Relaxed structures from a DFT study of O on Se's site in WSe2 (P63/mmc); 2H polytype, at the measured lattice

They can include metastable forms, forms that only their symmetry keeps from distorting, and reference structures, such as a clean host or a free molecule. Many lattices were held, and may come from another functional. Learned potentials proposed many of the starting structures, and made any amorphous part.

A supercell with the defect (1 O, 47 Se and 24 W atoms), relaxed in r2SCAN:
72
Lattice="-9.846 5.6846 0 -9.846 -5.6846 0 3.282 0 12.96" pbc="T T T"
Se -8.194 -4.737 1.563
Se -13.12 -1.897 1.563
Se -9.834 -1.895 1.563
Se -6.55 -1.894 1.564
Se -3.28 -1.893 1.564
Se -14.76 0.947 1.564
Se -11.48 0.945 1.562
Se -8.194 0.945 1.563
Se -4.914 0.937 1.563
Se -1.634 0.945 1.563
Se -9.838 3.788 1.563
Se -6.554 3.785 1.562
W -9.835 -3.79 3.228
W -6.553 -3.789 3.231
W -14.759 -0.948 3.229
W -11.476 -0.949 3.228
W -8.192 -0.949 3.23
W -4.914 -0.949 3.237
W -1.632 -0.949 3.229
W -13.117 1.894 3.229
W -9.835 1.892 3.227
W -6.551 1.892 3.23
W -3.273 1.893 3.228
W -8.192 4.736 3.227
Se -8.196 -4.74 4.895
Se -13.118 -1.896 4.895
Se -9.836 -1.895 4.895
Se -6.556 -1.898 4.901
Se -3.273 -1.9 4.895
Se -14.759 0.946 4.896
Se -11.476 0.945 4.896
Se -8.195 0.946 4.896
Se -4.913 0.949 4.9
Se -1.631 0.949 4.892
Se -9.834 3.788 4.89
Se -6.554 3.788 4.896
Se -1.647 -0.946 7.885
Se -9.872 -3.789 8.063
Se -6.572 -3.788 8.071
Se -4.923 -0.957 8.062
Se -14.778 -0.946 8.083
Se -11.496 -0.944 8.072
Se -8.214 -0.944 8.084
Se -13.141 1.913 8.063
Se -9.845 1.911 8.065
Se -6.571 1.894 8.073
Se -3.275 1.898 8.064
Se -8.222 4.724 8.065
W -8.225 -4.741 9.723
W -13.129 -1.899 9.742
W -9.865 -1.901 9.741
W -6.562 -1.897 9.74
W -3.195 -1.835 9.674
W -1.654 0.838 9.677
W -4.918 0.941 9.727
W -14.776 0.962 9.74
W -11.497 0.964 9.726
W -8.215 0.96 9.743
W -9.952 3.845 9.679
W -6.583 3.786 9.742
O -1.65 -0.945 10.726
Se -9.901 -3.851 11.378
Se -6.582 -3.793 11.4
Se -4.857 -0.954 11.382
Se -14.776 -0.943 11.404
Se -11.495 -0.933 11.402
Se -8.212 -0.947 11.404
Se -3.245 1.838 11.382
Se -6.562 1.891 11.404
Se -13.106 1.968 11.381
Se -9.885 1.967 11.382
Se -8.288 4.733 11.379

A supercell with the defect (1 O, 47 Se and 24 W atoms), relaxed in HSE06:
72
Lattice="-9.846 5.6846 0 -9.846 -5.6846 0 3.282 0 12.96" pbc="T T T"
Se -8.192 -4.737 1.575
Se -13.117 -1.898 1.575
Se -9.832 -1.896 1.575
Se -6.548 -1.894 1.578
Se -3.277 -1.893 1.578
Se -14.757 0.948 1.575
Se -11.477 0.945 1.574
Se -8.191 0.944 1.576
Se -4.911 0.938 1.577
Se -1.632 0.944 1.576
Se -9.835 3.789 1.575
Se -6.552 3.785 1.575
W -9.833 -3.791 3.228
W -6.55 -3.789 3.23
W -14.756 -0.948 3.229
W -11.474 -0.949 3.228
W -8.19 -0.949 3.231
W -4.912 -0.948 3.238
W -1.63 -0.949 3.23
W -13.115 1.894 3.229
W -9.833 1.892 3.227
W -6.549 1.892 3.23
W -3.271 1.893 3.229
W -8.19 4.736 3.228
Se -8.193 -4.739 4.883
Se -13.116 -1.896 4.882
Se -9.834 -1.896 4.883
Se -6.554 -1.898 4.888
Se -3.27 -1.899 4.884
Se -14.756 0.945 4.883
Se -11.474 0.945 4.882
Se -8.193 0.946 4.883
Se -4.911 0.948 4.888
Se -1.628 0.948 4.881
Se -9.831 3.787 4.879
Se -6.551 3.788 4.883
Se -1.65 -0.946 7.899
Se -9.877 -3.791 8.076
Se -6.575 -3.788 8.082
Se -4.923 -0.956 8.075
Se -14.78 -0.946 8.095
Se -11.498 -0.943 8.083
Se -8.217 -0.943 8.095
Se -13.144 1.914 8.075
Se -9.847 1.913 8.078
Se -6.572 1.895 8.084
Se -3.277 1.897 8.078
Se -8.226 4.723 8.078
W -8.227 -4.741 9.723
W -13.13 -1.899 9.741
W -9.869 -1.9 9.739
W -6.564 -1.898 9.739
W -3.196 -1.835 9.676
W -1.656 0.837 9.679
W -4.921 0.941 9.728
W -14.78 0.962 9.739
W -11.498 0.964 9.725
W -8.216 0.961 9.741
W -9.955 3.846 9.681
W -6.585 3.785 9.741
O -1.653 -0.945 10.716
Se -9.901 -3.847 11.365
Se -6.585 -3.793 11.388
Se -4.861 -0.955 11.369
Se -14.778 -0.943 11.391
Se -11.497 -0.933 11.389
Se -8.215 -0.947 11.39
Se -3.249 1.84 11.37
Se -6.565 1.891 11.391
Se -13.111 1.965 11.366
Se -9.885 1.965 11.369
Se -8.288 4.733 11.366

A supercell with the defect (1 O, 47 Se and 24 W atoms), relaxed in PBEsol:
72
Lattice="-9.846 5.6846 0 -9.846 -5.6846 0 3.282 0 12.96" pbc="T T T"
Se -8.193 -4.736 1.562
Se -13.118 -1.897 1.561
Se -9.833 -1.895 1.562
Se -6.549 -1.895 1.565
Se -3.276 -1.893 1.566
Se -14.758 0.949 1.562
Se -11.478 0.946 1.561
Se -8.191 0.945 1.562
Se -4.912 0.94 1.565
Se -1.632 0.945 1.562
Se -9.836 3.789 1.562
Se -6.553 3.786 1.561
W -9.833 -3.79 3.231
W -6.551 -3.789 3.234
W -14.756 -0.947 3.231
W -11.474 -0.948 3.23
W -8.19 -0.948 3.233
W -4.912 -0.948 3.241
W -1.63 -0.948 3.234
W -13.115 1.894 3.232
W -9.832 1.893 3.229
W -6.55 1.893 3.233
W -3.27 1.894 3.232
W -8.19 4.737 3.23
Se -8.194 -4.739 4.902
Se -13.116 -1.895 4.9
Se -9.835 -1.895 4.9
Se -6.555 -1.897 4.908
Se -3.271 -1.899 4.904
Se -14.757 0.946 4.902
Se -11.473 0.946 4.901
Se -8.194 0.947 4.902
Se -4.911 0.95 4.906
Se -1.628 0.95 4.9
Se -9.831 3.788 4.898
Se -6.551 3.789 4.902
Se -1.649 -0.946 7.876
Se -9.875 -3.79 8.058
Se -6.574 -3.789 8.064
Se -4.925 -0.958 8.057
Se -14.78 -0.947 8.076
Se -11.498 -0.945 8.066
Se -8.217 -0.945 8.077
Se -13.142 1.913 8.057
Se -9.846 1.91 8.06
Se -6.573 1.894 8.067
Se -3.278 1.898 8.058
Se -8.224 4.721 8.06
W -8.226 -4.742 9.719
W -13.132 -1.899 9.739
W -9.867 -1.9 9.738
W -6.565 -1.898 9.736
W -3.197 -1.836 9.672
W -1.657 0.837 9.675
W -4.921 0.941 9.725
W -14.778 0.96 9.736
W -11.499 0.963 9.723
W -8.217 0.957 9.74
W -9.954 3.844 9.678
W -6.584 3.785 9.74
O -1.652 -0.945 10.72
Se -9.901 -3.847 11.377
Se -6.585 -3.794 11.4
Se -4.863 -0.956 11.381
Se -14.778 -0.944 11.406
Se -11.497 -0.933 11.404
Se -8.213 -0.949 11.406
Se -3.248 1.842 11.383
Se -6.564 1.89 11.405
Se -13.112 1.964 11.38
Se -9.883 1.963 11.382
Se -8.286 4.732 11.379

A supercell with the defect (1 O, 47 Se and 24 W atoms), relaxed in RPBE:
72
Lattice="-9.846 5.6846 0 -9.846 -5.6846 0 3.282 0 12.96" pbc="T T T"
Se -8.195 -4.736 1.537
Se -13.121 -1.898 1.538
Se -9.837 -1.896 1.537
Se -6.549 -1.893 1.538
Se -3.282 -1.892 1.538
Se -14.762 0.948 1.538
Se -11.481 0.945 1.537
Se -8.193 0.945 1.537
Se -4.916 0.937 1.537
Se -1.635 0.944 1.539
Se -9.839 3.788 1.537
Se -6.554 3.785 1.539
W -9.835 -3.79 3.227
W -6.553 -3.789 3.229
W -14.759 -0.948 3.228
W -11.477 -0.95 3.228
W -8.192 -0.949 3.228
W -4.914 -0.948 3.236
W -1.633 -0.95 3.228
W -13.118 1.895 3.227
W -9.835 1.892 3.225
W -6.551 1.891 3.229
W -3.275 1.893 3.227
W -8.193 4.737 3.226
Se -8.196 -4.74 4.918
Se -13.12 -1.898 4.918
Se -9.837 -1.896 4.918
Se -6.557 -1.897 4.922
Se -3.275 -1.9 4.918
Se -14.76 0.946 4.919
Se -11.478 0.945 4.917
Se -8.197 0.945 4.918
Se -4.914 0.948 4.924
Se -1.632 0.948 4.914
Se -9.834 3.786 4.913
Se -6.555 3.788 4.918
Se -1.646 -0.946 7.872
Se -9.871 -3.789 8.041
Se -6.571 -3.787 8.048
Se -4.923 -0.956 8.041
Se -11.495 -0.944 8.049
Se -13.14 1.913 8.041
Se -9.844 1.909 8.043
Se -3.275 1.898 8.042
Se -8.22 4.724 8.041
Se -14.778 -0.946 8.058
Se -8.213 -0.943 8.059
Se -6.569 1.895 8.05
W -8.223 -4.741 9.723
W -13.13 -1.899 9.742
W -9.863 -1.9 9.741
W -6.563 -1.895 9.741
W -3.199 -1.838 9.68
W -1.654 0.844 9.682
W -4.919 0.942 9.73
W -14.775 0.96 9.739
W -11.496 0.962 9.726
W -8.215 0.958 9.744
W -9.946 3.842 9.683
W -6.582 3.787 9.742
O -1.648 -0.945 10.758
Se -9.896 -3.845 11.403
Se -6.58 -3.793 11.423
Se -4.861 -0.955 11.408
Se -14.776 -0.943 11.428
Se -11.495 -0.934 11.426
Se -8.212 -0.947 11.429
Se -3.246 1.843 11.408
Se -6.562 1.892 11.427
Se -13.108 1.963 11.404
Se -9.882 1.963 11.407
Se -8.283 4.732 11.403
